Relaxed point defects in KCuZrS3 (Cmcm)

Each is one defect in a periodic cell, named by the atoms that it adds and removes. Nearby atoms may have rearranged, and its site needn't be the most stable one. Unless it was free, the lattice is the bulk crystal's, which may come from another functional.

Zr in place of one K atom (Cu10K9S30Zr11, charge +3), loosely relaxed in r2SCAN:
60
Lattice="0 0 9.8082 -9.3813 -7.053 0 9.3813 -7.053 0" pbc="T T T"
Zr -1.815 -7.108 0.009
Zr 1.816 -7.107 0.008
S -3.776 -8.802 0.515
S 0.001 -8.847 0.506
S 3.781 -8.801 0.516
S -1.767 -1.762 0.597
S 1.767 -1.76 0.599
S -0.001 -13.53 2.446
K -1.896 -10.708 2.443
K 1.898 -10.709 2.442
Cu 0.001 -7.657 2.445
Cu -3.684 -7.606 2.449
Cu 3.686 -7.604 2.449
Cu -7.136 -7.548 2.448
Cu 7.141 -7.546 2.447
S -1.814 -6.228 2.445
S 1.815 -6.227 2.445
S -5.496 -6.141 2.446
S 5.499 -6.141 2.445
K -3.671 -3.675 2.446
K 3.672 -3.676 2.446
Zr 0 -1.998 2.447
S -1.767 -1.763 4.295
S 1.769 -1.761 4.295
S 0 -8.851 4.381
S -3.776 -8.804 4.381
S 3.78 -8.801 4.381
Zr -1.812 -7.109 4.882
Zr 1.811 -7.109 4.882
Zr -5.472 -7.037 4.921
Zr 5.474 -7.035 4.921
Zr 0 -13.943 5.086
S -1.898 -12.41 5.41
S 1.898 -12.412 5.408
S -3.727 -5.368 5.417
S -0.001 -5.389 5.409
S 3.73 -5.369 5.416
K 3.76 -10.49 7.35
K 0.003 -10.444 7.342
S -5.638 -7.94 7.348
S -1.882 -7.948 7.348
S 1.884 -7.947 7.348
S 5.639 -7.938 7.349
Cu -7.509 -6.554 7.35
Cu -3.76 -6.562 7.349
Cu 0 -6.578 7.35
Cu 3.762 -6.562 7.35
K -1.871 -3.539 7.342
K 1.871 -3.539 7.343
S 0.001 -0.923 7.346
K -3.758 -10.49 7.35
Cu 7.511 -6.554 7.35
S -1.9 -12.411 9.289
S 1.9 -12.412 9.289
S -3.729 -5.366 9.279
S -0.001 -5.391 9.288
S 3.732 -5.364 9.279
Zr 0.001 -13.946 9.609
Zr -5.47 -7.036 9.778
Zr 5.47 -7.034 9.777

Zr in place of one K atom (Cu10K9S30Zr11, charge +2, atomic moments summing to 0.7 μB), loosely relaxed in r2SCAN:
60
Lattice="0 0 9.8082 -9.3813 -7.053 0 9.3813 -7.053 0" pbc="T T T"
Zr -1.83 -7.104 0.008
Zr 1.831 -7.103 0.007
S -3.773 -8.799 0.514
S 0.002 -8.834 0.505
S 3.776 -8.798 0.514
S -1.813 -1.758 0.596
S 1.815 -1.755 0.597
S -0.002 -13.467 2.434
K -1.895 -10.71 2.447
K 1.896 -10.711 2.447
Cu -3.682 -7.604 2.448
Cu 0.001 -7.647 2.446
Cu 3.684 -7.603 2.447
S -1.817 -6.222 2.444
S 1.819 -6.221 2.444
S -5.486 -6.13 2.446
S 5.489 -6.13 2.446
K -3.672 -3.67 2.444
K 3.673 -3.67 2.444
Cu -7.127 -7.536 2.45
Cu 7.13 -7.537 2.451
Zr 0.001 -1.958 2.478
S -1.845 -1.765 4.308
S 1.847 -1.763 4.307
S -3.772 -8.8 4.38
S 0.001 -8.834 4.386
S 3.773 -8.799 4.38
Zr -1.834 -7.105 4.882
Zr 1.835 -7.104 4.881
Zr -5.507 -7.036 4.924
Zr 5.508 -7.036 4.924
Zr 0.001 -14.006 4.994
S -1.899 -12.413 5.416
S 1.9 -12.413 5.416
S -3.734 -5.366 5.423
S 0.001 -5.399 5.41
S 3.735 -5.366 5.424
K -3.754 -10.499 7.345
K 0.002 -10.49 7.338
K 3.755 -10.498 7.345
S -1.88 -7.957 7.349
S 1.882 -7.957 7.349
Cu -7.516 -6.563 7.348
Cu -3.759 -6.57 7.35
Cu 0.001 -6.586 7.35
Cu 7.518 -6.563 7.348
K -1.867 -3.526 7.343
K 1.868 -3.526 7.343
S 0.001 -0.915 7.344
S -5.636 -7.949 7.351
S 5.637 -7.949 7.351
Cu 3.761 -6.57 7.35
S -1.902 -12.412 9.278
S 1.903 -12.412 9.279
S -3.734 -5.366 9.275
S 0.001 -5.396 9.285
S 3.736 -5.366 9.274
Zr 0.001 -13.986 9.669
Zr -5.504 -7.039 9.776
Zr 5.506 -7.038 9.776

Zr in place of one Cu atom (Cu9K10S30Zr11, charge +3), relaxed in r2SCAN:
60
Lattice="0 0 9.8082 -9.3813 -7.053 0 9.3813 -7.053 0" pbc="T T T"
Zr -5.724 -7.103 0.005
Zr 5.722 -7.101 0.005
S -3.74 -8.768 0.501
S 3.742 -8.77 0.501
S 0.004 -8.748 0.541
S -1.865 -1.735 0.521
S 1.868 -1.741 0.521
K -1.892 -10.765 2.449
K 1.895 -10.767 2.449
S -5.638 -6.21 2.45
S 5.639 -6.209 2.449
S -2.053 -6.086 2.45
S 2.055 -6.086 2.45
K -3.825 -3.548 2.447
K 0 -3.493 2.447
K 3.827 -3.548 2.447
S 0.002 -13.265 2.45
Cu -7.501 -7.576 2.451
Cu -3.821 -7.617 2.451
Cu 3.819 -7.617 2.451
Cu 7.502 -7.573 2.451
Zr 0.001 -7.326 2.453
S -3.741 -8.771 4.401
S 0.004 -8.753 4.36
S 3.744 -8.773 4.399
S -1.865 -1.737 4.38
S 1.868 -1.743 4.378
Zr 0.006 -14.098 4.915
Zr -5.724 -7.102 4.89
Zr 5.723 -7.1 4.89
Zr -2.074 -6.998 5.057
Zr 2.081 -6.998 5.056
S -1.875 -12.401 5.42
S 1.88 -12.396 5.422
S 0.003 -5.441 5.357
S -3.803 -5.312 5.441
S 3.805 -5.308 5.442
K -1.846 -3.415 7.347
K 1.849 -3.416 7.347
K 0.002 -10.56 7.354
K -3.75 -10.5 7.354
K 3.754 -10.5 7.354
S -1.9 -7.966 7.354
S 1.905 -7.965 7.354
S -5.638 -7.927 7.354
S 5.64 -7.927 7.353
Cu 0.002 -6.571 7.353
Cu -7.504 -6.544 7.354
Cu -3.77 -6.535 7.354
Cu 3.773 -6.531 7.355
Cu 7.506 -6.546 7.354
S 0.002 -0.866 7.354
S -1.876 -12.401 9.288
S 1.88 -12.397 9.286
S 0.002 -5.435 9.343
S -3.802 -5.312 9.266
S 3.804 -5.308 9.265
Zr -2.072 -6.996 9.652
Zr 2.077 -6.996 9.651
Zr 0.004 -14.096 9.797

Zr in place of one Cu atom (Cu9K10S30Zr11, charge +2, atomic moments summing to 0.7 μB), loosely relaxed in r2SCAN:
60
Lattice="0 0 9.8082 -9.3813 -7.053 0 9.3813 -7.053 0" pbc="T T T"
S -3.748 -8.772 0.503
S 0.004 -8.766 0.522
S 3.754 -8.77 0.502
S -1.867 -1.733 0.521
S 1.87 -1.731 0.521
S 0.001 -13.259 2.45
K -1.907 -10.767 2.447
K 1.91 -10.766 2.448
S 5.639 -6.209 2.449
S -2.061 -6.076 2.45
S 2.064 -6.075 2.448
K -3.818 -3.552 2.444
K 0.001 -3.5 2.446
K 3.821 -3.55 2.445
Cu -7.503 -7.572 2.452
Cu -3.816 -7.614 2.451
Cu 3.817 -7.613 2.45
Cu 7.504 -7.573 2.452
Zr 0.002 -7.303 2.461
S -5.637 -6.21 2.45
S -3.752 -8.777 4.396
S 0 -8.781 4.386
S 3.757 -8.775 4.396
S -1.867 -1.737 4.38
S 1.869 -1.734 4.38
Zr -5.7 -7.084 4.899
Zr 5.708 -7.083 4.897
Zr 0.001 -0.004 4.911
Zr -2.038 -7.015 5.011
Zr 2.041 -7.015 5.008
S 0.001 -5.424 5.348
S -1.865 -12.399 5.422
S 1.867 -12.402 5.422
S -3.809 -5.326 5.437
S 3.812 -5.327 5.436
K -1.861 -3.437 7.348
K 1.865 -3.439 7.348
K -3.746 -10.501 7.35
K 0.001 -10.519 7.356
K 3.75 -10.502 7.351
S -5.646 -7.941 7.354
S -1.901 -7.935 7.357
S 1.905 -7.934 7.356
S 5.649 -7.941 7.353
Cu 0.001 -6.555 7.352
Cu -7.508 -6.55 7.354
Cu -3.785 -6.535 7.355
Cu 3.789 -6.534 7.355
Cu 7.51 -6.548 7.354
S 0.001 -0.877 7.354
S -1.866 -12.399 9.284
S 1.868 -12.402 9.285
S 0.001 -5.412 9.345
S -3.809 -5.323 9.269
S 3.813 -5.324 9.27
Zr -2.034 -7.006 9.705
Zr 2.036 -7.006 9.702
Zr -5.7 -7.084 9.807
Zr 5.705 -7.084 9.804
Zr -0.001 -0.002 9.801
